Relaxed crystal structures

CrIBr2 (C2/m), relaxed in r2SCAN+rVV10:
{"group": "C2/m", "cell": {"a": 6.391, "b": 11.585, "c": 6.554, "beta": 106.04}, "sites": [["Cr", "4g", 0, 0.1712, 0], ["I", "4i", 0.2253, 0, 0.2483], ["Br", "8j", 0.2564, 0.1801, 0.7721]]}

NaCrS2 (R-3m), relaxed in r2SCAN+rVV10:
{"group": "R-3m", "cell": {"a": 3.565, "c": 19.22}, "sites": [["Cr", "3a", 0, 0, 0], ["Na", "3b", 0, 0, 0.5], ["S", "6c", 0, 0, 0.266]]}

KCrO2 (R-3m), relaxed in r2SCAN+U+rVV10:
{"group": "R-3m", "cell": {"a": 3.039, "c": 17.804}, "sites": [["Cr", "3a", 0, 0, 0], ["K", "3b", 0, 0, 0.5], ["O", "6c", 0, 0, 0.2759]]}

RbCrO2 (R-3m), relaxed in r2SCAN+rVV10:
{"group": "R-3m", "cell": {"a": 3.093, "c": 18.55}, "sites": [["Cr", "3a", 0, 0, 0], ["Rb", "3b", 0, 0, 0.5], ["O", "6c", 0, 0, 0.2798]]}

CrBr2F (Immm), relaxed in r2SCAN+rVV10:
{"group": "Immm", "cell": {"a": 3.576, "b": 3.83, "c": 12.531}, "sites": [["Cr", "2a", 0, 0, 0], ["F", "2d", 0.5, 0, 0.5], ["Br", "4j", 0.5, 0, 0.1392]]}

ScCrN2 (R-3m), relaxed in r2SCAN+rVV10:
{"group": "R-3m", "cell": {"a": 3.058, "c": 14.674}, "sites": [["Cr", "3a", 0, 0, 0], ["Sc", "3b", 0, 0, 0.5], ["N", "6c", 0, 0, 0.2552]]}

YCrN2 (R-3m), relaxed in r2SCAN+rVV10:
{"group": "R-3m", "cell": {"a": 3.215, "c": 15.243}, "sites": [["Cr", "3a", 0, 0, 0], ["Y", "3b", 0, 0, 0.5], ["N", "6c", 0, 0, 0.2607]]}

TlCrO2 (R-3m), relaxed in r2SCAN+rVV10:
{"group": "R-3m", "cell": {"a": 3.034, "c": 19.493}, "sites": [["Cr", "3a", 0, 0, 0], ["Tl", "3b", 0, 0, 0.5], ["O", "6c", 0, 0, 0.2834]]}

KCrO2 (P63/mmc), relaxed in r2SCAN+rVV10:
{"group": "P6_3/mmc", "cell": {"a": 3.03, "c": 11.858}, "sites": [["Cr", "2a", 0, 0, 0], ["K", "2d", "1/3", "2/3", 0.75], ["O", "4f", "1/3", "2/3", 0.0862]]}

RbCrO2 (P63/mmc), relaxed in r2SCAN+rVV10:
{"group": "P6_3/mmc", "cell": {"a": 3.093, "c": 12.347}, "sites": [["Cr", "2a", 0, 0, 0], ["Rb", "2d", "1/3", "2/3", 0.75], ["O", "4f", "1/3", "2/3", 0.0805]]}
